Relaxed structures: P6422 TaSi2(10-11) on P2/c InTaO4(010)

2 cells of TaSi2(10-11) on 3 of InTaO4(010), with [1-210] along [100]; the film is strained by +2.1% and −0.7% in the plane and −0.1% along its normal. The learned potential PET-MAD placed the film on the substrate, for up to three pairs of terminations. DFT then relaxed up to 6 Å on each side of the interface, with the rest of the substrate held and the rest of the film rigid, and the same atoms of each slab alone.

The interface (24 In, 96 O, 48 Si and 48 Ta atoms), relaxed in r2SCAN+rVV10:
216
Lattice="4.8373 0 0 0.3591 15.482 0 0 0 50.4" pbc="T T F"
O 3.59 0.309 6.981
O 1.304 2.278 6.981
O 3.709 5.47 6.981
O 1.424 7.439 6.981
O 3.829 10.631 6.981
O 1.543 12.599 6.981
In 4.924 3.875 7.519
In 5.044 9.036 7.519
In 5.164 14.197 7.519
Ta 2.445 1.293 8.1
Ta 2.565 6.453 8.1
Ta 2.685 11.614 8.1
O 3.54 2.853 8.619
O 1.474 4.894 8.619
O 3.66 8.014 8.619
O 1.594 10.054 8.619
O 3.78 13.175 8.619
O 1.714 15.215 8.619
O 3.467 0.305 9.768
O 1.427 2.276 9.766
O 3.587 5.466 9.768
O 1.546 7.437 9.766
O 3.707 10.627 9.768
O 1.666 12.597 9.766
Ta 2.508 3.87 10.214
Ta 2.628 9.031 10.214
Ta 2.747 14.192 10.214
In 0.03 1.29 11.02
In 0.149 6.451 11.02
In 0.269 11.611 11.02
O 3.743 3.086 11.394
O 1.271 4.654 11.393
O 3.863 8.247 11.394
O 1.391 9.814 11.393
O 3.983 13.407 11.394
O 1.51 14.975 11.393
O 3.685 0.511 12.748
O 1.212 2.07 12.748
O 3.805 5.671 12.748
O 1.331 7.23 12.748
O 3.925 10.832 12.748
O 1.451 12.391 12.748
In 0.09 3.871 13.089
In 0.209 9.031 13.089
In 0.329 14.192 13.089
Ta 2.449 1.29 13.949
Ta 2.568 6.451 13.949
Ta 2.688 11.612 13.949
O 3.526 2.906 14.361
O 1.491 4.835 14.361
O 3.645 8.067 14.361
O 1.611 9.996 14.361
O 3.765 13.227 14.361
O 1.731 15.157 14.361
O 3.466 0.326 15.541
O 1.431 2.255 15.541
O 3.585 5.486 15.541
O 1.551 7.415 15.541
O 3.705 10.647 15.541
O 1.671 12.576 15.541
Ta 2.508 3.871 15.954
Ta 2.628 9.031 15.954
Ta 2.748 14.192 15.954
In 0.03 1.29 16.813
In 0.15 6.451 16.813
In 0.269 11.612 16.813
O 3.745 3.091 17.154
O 1.272 4.65 17.154
O 3.865 8.252 17.154
O 1.391 9.811 17.154
O 3.985 13.412 17.154
O 1.511 14.971 17.154
O 3.685 0.511 18.53
O 1.212 2.07 18.53
O 3.805 5.671 18.53
O 1.331 7.23 18.53
O 3.925 10.832 18.53
O 1.451 12.391 18.53
In 0.09 3.871 18.871
In 0.209 9.031 18.871
In 0.329 14.192 18.871
Ta 2.449 1.29 19.73
Ta 2.568 6.451 19.73
Ta 2.688 11.612 19.73
O 3.526 2.906 20.143
O 1.491 4.835 20.143
O 3.645 8.067 20.143
O 1.611 9.996 20.143
O 3.765 13.227 20.143
O 1.731 15.157 20.143
O 3.466 0.326 21.323
O 1.431 2.255 21.323
O 3.585 5.486 21.323
O 1.551 7.415 21.323
O 3.705 10.647 21.323
O 1.671 12.576 21.323
Ta 2.508 3.871 21.735
Ta 2.628 9.031 21.735
Ta 2.748 14.192 21.735
In 0.03 1.29 22.595
In 0.15 6.451 22.595
In 0.269 11.612 22.595
O 3.745 3.091 22.936
O 1.272 4.65 22.936
O 3.865 8.252 22.936
O 1.391 9.811 22.936
O 3.985 13.412 22.936
O 1.511 14.971 22.936
O 1.356 7.231 24.249
O 1.208 2.078 24.331
O 3.794 5.656 24.282
O 1.516 12.414 24.257
O 3.671 0.537 24.353
O 3.984 10.853 24.355
In 0.285 9.021 24.622
In 0.34 14.209 24.633
In 4.876 3.857 24.651
Ta 2.563 6.414 25.497
Ta 2.694 11.65 25.503
Ta 2.431 1.328 25.556
O 1.412 4.853 25.872
O 3.724 8.068 25.857
O 1.692 10.025 25.922
O 1.687 15.189 25.931
O 3.522 2.913 26.034
O 3.814 13.262 25.959
O 1.513 7.561 26.91
O 1.589 12.618 26.956
O 3.425 5.579 27.109
O 3.429 0.305 27.151
O 1.406 2.27 27.162
O 3.828 10.69 27.198
Ta 2.827 9.047 27.348
Ta 2.72 14.145 27.423
Ta 2.393 4.004 27.546
In 4.731 1.455 28.373
In 0.806 6.811 28.691
O 3.66 7.93 28.714
In 0.349 11.712 28.684
O 1.398 14.994 28.658
O 1.08 4.645 28.759
O 1.671 9.625 28.777
O 3.597 3.522 28.89
O 3.417 13.187 28.899
Si 3.359 6.965 30.176
Si 1.237 14.595 30.308
Si 1.982 9.808 30.485
Ta 4.616 4.505 30.567
Ta 2.463 12.362 30.706
Si 4.466 1.95 30.897
Ta 0.999 7.515 31.406
Ta 3.611 15.257 31.449
Si 2.222 5.264 31.661
Ta 4.595 10.502 31.819
Si 4.871 13.031 31.77
Ta 2.075 2.725 31.882
Si 3.42 8.275 32.221
Si 0.891 0.515 32.36
Si 4.48 6.021 32.931
Si 4.441 3.542 33.018
Si 2.187 11.212 33.015
Si 2.287 13.726 32.981
Si 0.987 9.1 33.64
Si 3.262 1.345 33.671
Si 2.169 4.221 34.08
Ta 2.154 6.814 34.063
Si 4.752 11.943 34.101
Ta 4.755 14.549 34.094
Ta 0.868 2.046 34.747
Ta 3.443 9.775 34.759
Ta 4.543 4.957 35.303
Si 4.666 7.553 35.313
Ta 2.294 12.691 35.32
Si 2.429 15.293 35.341
Si 3.278 2.727 35.838
Si 1.039 10.468 35.838
Si 4.386 0.523 36.433
Si 2.147 8.264 36.433
Si 2.075 5.714 36.489
Si 4.673 13.455 36.489
Si 0.886 3.522 37.111
Si 3.484 11.263 37.111
Ta 2.044 1.27 37.623
Si 4.631 6.414 37.601
Ta 4.642 9.011 37.623
Si 2.392 14.155 37.601
Ta 3.32 4.223 38.211
Ta 1.081 11.964 38.211
Si 4.543 2.003 38.765
Ta 2.17 7.13 38.783
Si 2.304 9.744 38.765
Ta 4.768 14.871 38.783
Si 0.917 4.934 39.322
Si 3.515 12.675 39.322
Si 1.994 2.694 39.873
Si 4.592 10.435 39.873
Si 1.937 0.168 39.97
Si 4.536 7.909 39.97
Si 3.359 5.758 40.637
Si 1.12 13.499 40.637
Si 4.435 0.859 41.038
Ta 4.489 3.441 41.001
Si 2.196 8.6 41.038
Ta 2.25 11.182 41.001
Ta 0.904 6.393 41.733
Ta 3.502 14.134 41.733
Si 2.191 4.167 42.016
Si 4.789 11.908 42.016
Ta 2.027 1.629 42.224
Ta 4.625 9.371 42.224
Si 3.237 7.265 42.824
Si 0.998 15.006 42.824
Si 4.431 2.004 43.344
Si 2.192 9.745 43.344
Si 0.419 4.269 43.479
Si 3.017 12.011 43.479

The strained slab of P6422 TaSi2(10-11) alone (48 Si and 24 Ta atoms), relaxed in r2SCAN+rVV10:
72
Lattice="4.8373 0 0 0.3591 15.482 0 0 0 26.88" pbc="T T F"
Si 3.514 6.917 6.783
Si 1.274 14.658 6.782
Si 4.483 2.087 7.319
Si 2.244 9.829 7.319
Ta 4.702 4.638 7.373
Ta 2.463 12.379 7.373
Ta 1.065 7.57 7.928
Ta 3.664 15.311 7.928
Si 2.329 5.364 8.243
Si 4.927 13.105 8.243
Ta 2.122 2.804 8.445
Ta 4.72 10.545 8.445
Si 0.918 0.548 8.845
Si 3.516 8.289 8.846
Si 4.516 3.545 9.643
Si 4.579 6.08 9.562
Si 2.277 11.286 9.643
Si 2.34 13.821 9.562
Si 3.321 1.375 10.225
Si 1.082 9.116 10.225
Si 2.244 4.255 10.687
Ta 2.246 6.861 10.692
Si 4.842 11.996 10.687
Ta 4.845 14.602 10.692
Ta 0.936 2.065 11.347
Ta 3.534 9.806 11.347
Ta 4.614 4.994 11.918
Si 4.749 7.59 11.92
Ta 2.375 12.735 11.918
Si 2.51 15.331 11.92
Si 3.355 2.761 12.436
Si 1.116 10.502 12.436
Si 4.463 0.558 13.031
Si 2.224 8.299 13.031
Si 2.152 5.749 13.087
Si 4.75 13.49 13.087
Si 0.963 3.557 13.709
Si 3.561 11.298 13.709
Ta 2.121 1.305 14.221
Si 4.708 6.448 14.199
Ta 4.719 9.046 14.221
Si 2.469 14.189 14.199
Ta 3.397 4.258 14.809
Ta 1.158 11.999 14.809
Si 4.62 2.038 15.363
Ta 2.247 7.165 15.381
Si 2.381 9.779 15.363
Ta 4.845 14.906 15.381
Si 0.994 4.969 15.921
Si 3.593 12.71 15.921
Si 2.071 2.729 16.471
Si 4.669 10.47 16.471
Si 2.014 0.202 16.568
Si 4.613 7.943 16.568
Si 3.436 5.792 17.235
Si 1.197 13.533 17.235
Si 4.512 0.893 17.636
Ta 4.566 3.476 17.6
Si 2.273 8.634 17.636
Ta 2.327 11.217 17.6
Ta 0.981 6.428 18.331
Ta 3.579 14.169 18.331
Si 2.268 4.201 18.615
Si 4.866 11.942 18.615
Ta 2.104 1.664 18.823
Ta 4.702 9.405 18.823
Si 3.314 7.3 19.422
Si 1.075 15.041 19.422
Si 4.508 2.039 19.943
Si 2.269 9.78 19.943
Si 0.496 4.304 20.077
Si 3.094 12.045 20.077

The interface (24 In, 96 O, 48 Si and 48 Ta atoms), relaxed in r2SCAN+rVV10:
216
Lattice="4.8373 0 0 0.3591 15.482 0 0 0 50.4" pbc="T T F"
O 3.59 0.309 6.903
O 1.304 2.278 6.903
O 3.709 5.47 6.903
O 1.424 7.439 6.903
O 3.829 10.631 6.903
O 1.543 12.599 6.903
In 4.924 3.875 7.44
In 5.044 9.036 7.44
In 5.164 14.197 7.44
Ta 2.445 1.293 8.021
Ta 2.565 6.453 8.021
Ta 2.685 11.614 8.021
O 3.54 2.853 8.54
O 1.474 4.894 8.54
O 3.66 8.014 8.54
O 1.594 10.054 8.54
O 3.78 13.175 8.54
O 1.714 15.215 8.54
O 3.467 0.305 9.689
O 1.427 2.276 9.688
O 3.587 5.466 9.689
O 1.546 7.437 9.688
O 3.707 10.627 9.689
O 1.666 12.597 9.688
Ta 2.508 3.87 10.135
Ta 2.628 9.031 10.135
Ta 2.747 14.192 10.135
In 0.03 1.29 10.941
In 0.149 6.451 10.941
In 0.269 11.611 10.941
O 3.743 3.086 11.315
O 1.271 4.654 11.315
O 3.863 8.247 11.315
O 1.391 9.814 11.315
O 3.983 13.407 11.315
O 1.51 14.975 11.315
O 3.685 0.511 12.669
O 1.212 2.07 12.669
O 3.805 5.671 12.669
O 1.331 7.23 12.669
O 3.925 10.832 12.669
O 1.451 12.391 12.669
In 0.09 3.871 13.011
In 0.209 9.031 13.011
In 0.329 14.192 13.011
Ta 2.449 1.29 13.87
Ta 2.568 6.451 13.87
Ta 2.688 11.612 13.87
O 3.526 2.906 14.282
O 1.491 4.835 14.282
O 3.645 8.067 14.282
O 1.611 9.996 14.282
O 3.765 13.227 14.282
O 1.731 15.157 14.282
O 3.466 0.326 15.462
O 1.431 2.255 15.462
O 3.585 5.486 15.462
O 1.551 7.415 15.462
O 3.705 10.647 15.462
O 1.671 12.576 15.462
Ta 2.508 3.871 15.875
Ta 2.628 9.031 15.875
Ta 2.748 14.192 15.875
In 0.03 1.29 16.734
In 0.15 6.451 16.734
In 0.269 11.612 16.734
O 3.745 3.091 17.075
O 1.272 4.65 17.075
O 3.865 8.252 17.075
O 1.391 9.811 17.075
O 3.985 13.412 17.075
O 1.511 14.971 17.075
O 3.685 0.511 18.451
O 1.212 2.07 18.451
O 3.805 5.671 18.451
O 1.331 7.23 18.451
O 3.925 10.832 18.451
O 1.451 12.391 18.451
In 0.09 3.871 18.792
In 0.209 9.031 18.792
In 0.329 14.192 18.792
Ta 2.449 1.29 19.652
Ta 2.568 6.451 19.652
Ta 2.688 11.612 19.652
O 3.526 2.906 20.064
O 1.491 4.835 20.064
O 3.645 8.067 20.064
O 1.611 9.996 20.064
O 3.765 13.227 20.064
O 1.731 15.157 20.064
O 3.466 0.326 21.244
O 1.431 2.255 21.244
O 3.585 5.486 21.244
O 1.551 7.415 21.244
O 3.705 10.647 21.244
O 1.671 12.576 21.244
Ta 2.508 3.871 21.656
Ta 2.628 9.031 21.656
Ta 2.748 14.192 21.656
In 0.03 1.29 22.516
In 0.15 6.451 22.516
In 0.269 11.612 22.516
O 3.745 3.091 22.857
O 1.272 4.65 22.857
O 3.865 8.252 22.857
O 1.391 9.811 22.857
O 3.985 13.412 22.857
O 1.511 14.971 22.857
O 3.677 0.5 24.245
O 1.231 2.066 24.248
O 3.78 5.648 24.152
O 1.329 7.222 24.225
O 3.939 10.841 24.239
O 1.478 12.392 24.207
In 0.106 3.881 24.535
In 0.218 9.033 24.557
In 5.164 14.184 24.579
Ta 2.631 6.484 25.403
Ta 2.667 11.588 25.435
Ta 2.427 1.252 25.47
O 3.59 2.889 25.798
O 3.671 8.06 25.83
O 1.611 9.975 25.836
O 1.459 4.851 25.879
O 3.834 13.184 25.906
O 1.716 15.147 25.86
O 3.711 5.459 26.826
O 1.648 12.618 26.926
O 3.527 0.283 27.026
O 1.501 2.264 27.048
O 1.579 7.326 27.023
O 3.653 10.603 27.054
Ta 2.541 3.83 27.214
Ta 2.782 14.165 27.41
Ta 2.582 8.961 27.49
In 5.097 11.513 28.188
In 0.182 6.303 28.303
O 3.879 3.171 28.519
O 1.302 9.633 28.548
O 3.729 13.45 28.835
O 1.782 15.218 28.775
In 4.381 1.051 28.86
O 2.085 4.753 28.931
O 3.728 8.162 28.852
Si 3.462 4.176 29.867
Si 1.239 12.401 30.253
Si 4.172 7.847 30.537
Si 2.16 15.369 30.484
Ta 0.604 5.478 30.997
Si 2.912 10.632 31.149
Ta 3.457 13.152 31.058
Si 0.522 2.921 31.239
Ta 4.134 0.687 31.652
Ta 1.754 8.459 31.753
Si 3.026 6.212 32.003
Si 0.95 13.97 32.169
Ta 2.912 3.61 32.273
Ta 0.597 11.327 32.42
Si 1.745 1.359 32.672
Si 4.225 9.135 32.736
Si 0.497 6.88 33.328
Si 3.223 14.629 33.336
Si 0.447 4.364 33.389
Si 3.026 12.085 33.442
Si 4.125 2.186 34.043
Si 1.869 9.914 34.094
Si 3.018 5.071 34.491
Ta 2.981 7.653 34.477
Ta 0.844 15.43 34.499
Si 0.793 12.837 34.563
Ta 1.71 2.877 35.134
Ta 4.316 10.639 35.154
Si 2.936 0.674 35.73
Ta 0.564 5.813 35.705
Si 0.697 8.415 35.73
Ta 3.162 13.554 35.705
Si 4.138 3.584 36.241
Si 1.899 11.325 36.241
Si 0.408 1.381 36.836
Si 3.006 9.122 36.836
Si 2.935 6.572 36.892
Si 0.696 14.313 36.892
Si 1.746 4.38 37.514
Si 4.344 12.121 37.514
Ta 2.904 2.128 38.026
Si 0.653 7.271 38.004
Ta 0.665 9.869 38.026
Si 3.251 15.012 38.004
Ta 4.176 5.083 38.603
Ta 1.937 12.824 38.603
Ta 0.443 0.228 39.178
Si 0.561 2.885 39.155
Ta 3.041 7.969 39.178
Si 3.16 10.626 39.155
Si 1.746 5.776 39.74
Si 4.344 13.517 39.74
Si 2.797 1.002 40.343
Si 2.869 3.571 40.3
Si 0.558 8.743 40.343
Si 0.63 11.312 40.3
Si 4.203 6.555 41.071
Si 1.964 14.296 41.071
Si 0.532 1.709 41.289
Si 3.131 9.45 41.289
Ta 0.5 4.271 41.482
Ta 3.098 12.012 41.482
Ta 1.788 7.327 42.095
Ta 4.386 15.068 42.095
Ta 2.901 2.425 42.591
Si 2.868 5.003 42.587
Ta 0.662 10.166 42.591
Si 0.629 12.744 42.587
Si 1.638 0.084 43.233
Si 4.236 7.825 43.233
Si 0.458 2.217 43.592
Si 3.056 9.958 43.592

The strained slab of P6422 TaSi2(10-11) alone (48 Si and 24 Ta atoms), relaxed in r2SCAN+rVV10:
72
Lattice="4.8373 0 0 0.3591 15.482 0 0 0 26.88" pbc="T T F"
Si 3.119 5.588 6.619
Si 0.881 13.328 6.619
Si 1.723 0.015 7.145
Si 4.321 7.756 7.145
Si 0.46 2.867 7.657
Ta 0.742 5.431 7.683
Si 3.059 10.608 7.658
Ta 3.34 13.172 7.682
Ta 4.158 0.609 8.233
Ta 1.92 8.35 8.233
Ta 2.955 3.62 8.791
Ta 0.716 11.361 8.791
Si 3.2 6.208 8.924
Si 0.96 13.95 8.924
Si 4.354 9.117 9.25
Si 1.755 1.376 9.25
Si 0.612 6.881 9.914
Si 3.21 14.622 9.914
Si 0.53 4.326 9.985
Si 3.128 12.067 9.985
Si 4.169 2.162 10.574
Si 1.93 9.903 10.575
Si 3.082 5.032 11.122
Ta 3.125 7.667 11.104
Si 0.843 12.773 11.122
Ta 0.885 15.408 11.104
Ta 1.78 2.851 11.706
Ta 4.379 10.592 11.706
Si 3.006 0.643 12.306
Ta 0.634 5.782 12.281
Si 0.767 8.384 12.306
Ta 3.232 13.523 12.281
Si 4.208 3.553 12.817
Si 1.969 11.294 12.817
Si 0.478 1.35 13.412
Si 3.076 9.091 13.412
Si 3.005 6.541 13.468
Si 0.765 14.282 13.468
Si 1.816 4.349 14.09
Si 4.414 12.09 14.09
Ta 2.974 2.097 14.602
Si 0.723 7.24 14.58
Ta 0.735 9.838 14.602
Si 3.321 14.981 14.58
Ta 4.246 5.052 15.179
Ta 2.007 12.793 15.179
Si 0.631 2.854 15.731
Si 3.23 10.595 15.731
Ta 0.513 0.197 15.754
Ta 3.111 7.938 15.754
Si 1.816 5.745 16.316
Si 4.414 13.486 16.316
Si 2.867 0.971 16.919
Si 2.939 3.539 16.876
Si 0.628 8.712 16.919
Si 0.7 11.28 16.876
Si 4.273 6.524 17.647
Si 2.034 14.265 17.647
Si 0.602 1.678 17.865
Si 3.201 9.419 17.865
Ta 0.57 4.24 18.058
Ta 3.168 11.981 18.058
Ta 1.858 7.296 18.671
Ta 4.456 15.037 18.671
Ta 2.971 2.394 19.167
Si 2.938 4.972 19.163
Ta 0.732 10.135 19.167
Si 0.699 12.713 19.163
Si 1.708 0.052 19.809
Si 4.306 7.794 19.809
Si 0.528 2.186 20.168
Si 3.126 9.927 20.168

The interface (24 In, 96 O, 48 Si and 48 Ta atoms), relaxed in r2SCAN+rVV10:
216
Lattice="4.8373 0 0 0.3591 15.482 0 0 0 50.4" pbc="T T F"
O 3.59 0.309 6.94
O 1.304 2.278 6.94
O 3.709 5.47 6.94
O 1.424 7.439 6.94
O 3.829 10.631 6.94
O 1.543 12.599 6.94
In 4.924 3.875 7.478
In 5.044 9.036 7.478
In 5.164 14.197 7.478
Ta 2.445 1.293 8.059
Ta 2.565 6.453 8.059
Ta 2.685 11.614 8.059
O 3.54 2.853 8.578
O 1.474 4.894 8.578
O 3.66 8.014 8.578
O 1.594 10.054 8.578
O 3.78 13.175 8.578
O 1.714 15.215 8.578
O 3.467 0.305 9.727
O 1.427 2.276 9.725
O 3.587 5.466 9.727
O 1.546 7.437 9.725
O 3.707 10.627 9.727
O 1.666 12.597 9.725
Ta 2.508 3.87 10.173
Ta 2.628 9.031 10.173
Ta 2.747 14.192 10.173
In 0.03 1.29 10.979
In 0.149 6.451 10.979
In 0.269 11.611 10.979
O 3.743 3.086 11.353
O 1.271 4.654 11.352
O 3.863 8.247 11.353
O 1.391 9.814 11.352
O 3.983 13.407 11.353
O 1.51 14.975 11.352
O 3.685 0.511 12.707
O 1.212 2.07 12.707
O 3.805 5.671 12.707
O 1.331 7.23 12.707
O 3.925 10.832 12.707
O 1.451 12.391 12.707
In 0.09 3.871 13.048
In 0.209 9.031 13.048
In 0.329 14.192 13.048
Ta 2.449 1.29 13.908
Ta 2.568 6.451 13.908
Ta 2.688 11.612 13.908
O 3.526 2.906 14.32
O 1.491 4.835 14.32
O 3.645 8.067 14.32
O 1.611 9.996 14.32
O 3.765 13.227 14.32
O 1.731 15.157 14.32
O 3.466 0.326 15.5
O 1.431 2.255 15.5
O 3.585 5.486 15.5
O 1.551 7.415 15.5
O 3.705 10.647 15.5
O 1.671 12.576 15.5
Ta 2.508 3.871 15.913
Ta 2.628 9.031 15.913
Ta 2.748 14.192 15.913
In 0.03 1.29 16.772
In 0.15 6.451 16.772
In 0.269 11.612 16.772
O 3.745 3.091 17.113
O 1.272 4.65 17.113
O 3.865 8.252 17.113
O 1.391 9.811 17.113
O 3.985 13.412 17.113
O 1.511 14.971 17.113
O 3.685 0.511 18.489
O 1.212 2.07 18.489
O 3.805 5.671 18.489
O 1.331 7.23 18.489
O 3.925 10.832 18.489
O 1.451 12.391 18.489
In 0.09 3.871 18.83
In 0.209 9.031 18.83
In 0.329 14.192 18.83
Ta 2.449 1.29 19.689
Ta 2.568 6.451 19.689
Ta 2.688 11.612 19.689
O 3.526 2.906 20.102
O 1.491 4.835 20.102
O 3.645 8.067 20.102
O 1.611 9.996 20.102
O 3.765 13.227 20.102
O 1.731 15.157 20.102
O 3.466 0.326 21.282
O 1.431 2.255 21.282
O 3.585 5.486 21.282
O 1.551 7.415 21.282
O 3.705 10.647 21.282
O 1.671 12.576 21.282
Ta 2.508 3.871 21.694
Ta 2.628 9.031 21.694
Ta 2.748 14.192 21.694
In 0.03 1.29 22.554
In 0.15 6.451 22.554
In 0.269 11.612 22.554
O 3.745 3.091 22.895
O 1.272 4.65 22.895
O 3.865 8.252 22.895
O 1.391 9.811 22.895
O 3.985 13.412 22.895
O 1.511 14.971 22.895
O 3.895 10.801 24.242
O 1.418 12.378 24.249
O 3.661 0.504 24.266
O 1.189 2.077 24.269
O 3.779 5.675 24.265
O 1.316 7.231 24.313
In 0.115 3.895 24.618
In 5.024 9.022 24.608
In 0.345 14.212 24.581
Ta 2.678 11.619 25.442
Ta 2.433 1.304 25.468
Ta 2.587 6.45 25.502
O 3.489 2.93 25.78
O 3.713 13.247 25.75
O 3.668 8.056 25.933
O 1.567 9.996 25.922
O 1.68 15.189 25.89
O 1.431 4.881 25.989
O 3.586 5.51 27.034
O 3.734 10.697 26.998
O 1.657 12.53 27.031
O 3.469 0.343 27.072
O 1.489 2.211 27.119
O 1.594 7.435 27.163
Ta 2.797 14.137 27.371
Ta 2.602 3.816 27.469
Ta 2.577 9.125 27.451
In 0.167 6.468 28.341
In 4.805 1.266 28.427
O 4.03 3.193 28.39
In 5.097 11.578 28.391
O 4.04 13.428 28.437
O 3.998 8.578 28.694
O 1.7 9.81 28.934
O 1.639 14.703 28.856
O 1.816 4.344 29.16
Si 4.034 8.992 30.352
Si 1.534 1.453 30.541
Si 3.738 6.304 30.539
Si 1.47 14.205 30.453
Si 2.508 4.175 30.738
Si 0.432 11.938 30.95
Si 1.493 6.995 31.293
Ta 1.57 9.616 31.331
Si 4.178 14.808 31.376
Ta 3.837 1.923 31.489
Ta 2.83 12.665 32.079
Ta 0.195 4.858 32.183
Si 4.012 10.397 32.491
Ta 1.348 0.056 32.647
Si 1.447 2.687 32.607
Ta 3.908 7.768 32.629
Si 2.61 5.591 33.145
Si 0.412 13.325 33.136
Si 3.703 3.344 33.742
Si 1.442 8.518 33.717
Si 1.513 11.056 33.68
Si 3.703 0.794 33.769
Si 0.248 6.381 34.425
Si 2.869 14.106 34.421
Si 1.394 1.515 34.912
Ta 1.371 4.12 34.902
Si 3.997 9.254 34.879
Ta 3.992 11.838 34.874
Ta 2.676 7.079 35.518
Ta 0.45 14.813 35.525
Ta 3.781 2.253 36.085
Si 3.913 4.856 36.11
Ta 1.542 9.995 36.085
Si 1.674 12.597 36.11
Si 2.517 0.025 36.621
Si 0.278 7.766 36.621
Si 1.386 5.563 37.216
Si 3.984 13.304 37.216
Si 1.314 3.013 37.272
Si 3.912 10.754 37.272
Si 0.125 0.821 37.894
Si 2.723 8.562 37.894
Si 3.861 3.714 38.367
Ta 3.881 6.305 38.365
Si 1.622 11.454 38.367
Ta 1.642 14.046 38.365
Ta 2.562 1.522 38.966
Ta 0.323 9.264 38.966
Ta 1.41 4.426 39.57
Si 1.543 7.034 39.572
Ta 4.008 12.167 39.57
Si 4.141 14.775 39.572
Si 0.134 2.23 40.082
Si 2.732 9.971 40.082
Si 1.263 0.027 40.633
Si 3.861 7.768 40.633
Si 3.759 5.199 40.686
Si 1.52 12.94 40.686
Si 2.583 3.021 41.475
Si 0.344 10.762 41.475
Ta 3.736 0.745 41.813
Ta 1.497 8.486 41.813
Si 1.492 5.941 42
Si 4.09 13.682 42
Ta 0.179 3.746 42.391
Ta 2.777 11.487 42.391
Ta 3.906 6.637 42.866
Ta 1.667 14.378 42.866
Si 1.248 1.44 42.956
Si 3.847 9.181 42.956
Si 2.654 4.455 43.514
Si 0.415 12.197 43.514

The strained slab of P6422 TaSi2(10-11) alone (48 Si and 24 Ta atoms), relaxed in r2SCAN+rVV10:
72
Lattice="4.8373 0 0 0.3591 15.482 0 0 0 26.88" pbc="T T F"
Si 4.506 7.004 6.726
Si 1.348 1.316 6.853
Si 3.822 9.263 6.856
Si 1.48 14.403 6.867
Si 2.508 4.14 7.491
Si 5.106 11.993 7.502
Si 3.963 14.845 7.861
Ta 3.74 1.921 7.995
Ta 1.411 9.677 7.987
Si 1.483 7.141 8.164
Ta 0.124 4.943 8.556
Ta 2.678 12.694 8.576
Si 1.332 2.686 9.084
Si 3.88 10.443 9.119
Ta 3.787 7.848 9.239
Ta 1.197 0.101 9.251
Si 2.581 5.564 9.612
Si 5.099 13.376 9.636
Si 1.376 11.151 10.245
Si 3.569 0.844 10.319
Si 3.67 3.386 10.255
Si 1.318 8.604 10.337
Si 0.165 6.412 10.961
Si 2.757 14.146 10.96
Ta 1.33 4.172 11.447
Si 3.894 9.316 11.446
Si 1.311 1.578 11.451
Ta 3.901 11.901 11.462
Ta 2.587 7.122 12.069
Ta 0.35 14.868 12.078
Ta 3.684 2.308 12.646
Ta 1.445 10.049 12.646
Si 3.817 4.911 12.671
Si 1.577 12.652 12.671
Si 2.421 0.08 13.182
Si 0.181 7.821 13.182
Si 1.217 3.067 13.833
Si 1.289 5.618 13.777
Si 3.815 10.809 13.833
Si 3.887 13.359 13.777
Si 0.028 0.875 14.455
Si 2.627 8.616 14.455
Si 3.764 3.768 14.928
Ta 3.784 6.359 14.926
Si 1.525 11.509 14.928
Ta 1.545 14.1 14.926
Ta 2.465 1.577 15.527
Ta 0.226 9.318 15.527
Ta 1.313 4.481 16.131
Si 1.446 7.089 16.133
Ta 3.911 12.222 16.131
Si 4.044 14.83 16.133
Si 4.875 2.285 16.643
Si 2.635 10.026 16.643
Si 1.166 0.082 17.194
Si 3.663 5.254 17.247
Si 3.764 7.823 17.194
Si 1.423 12.995 17.247
Si 2.486 3.076 18.036
Si 5.084 10.817 18.036
Ta 3.64 0.8 18.374
Ta 1.401 8.541 18.374
Si 1.395 5.996 18.561
Si 3.993 13.737 18.561
Ta 4.92 3.801 18.952
Ta 2.68 11.542 18.952
Ta 3.809 6.692 19.427
Ta 1.57 14.433 19.427
Si 1.152 1.494 19.516
Si 3.75 9.235 19.516
Si 2.557 4.51 20.075
Si 0.318 12.251 20.075
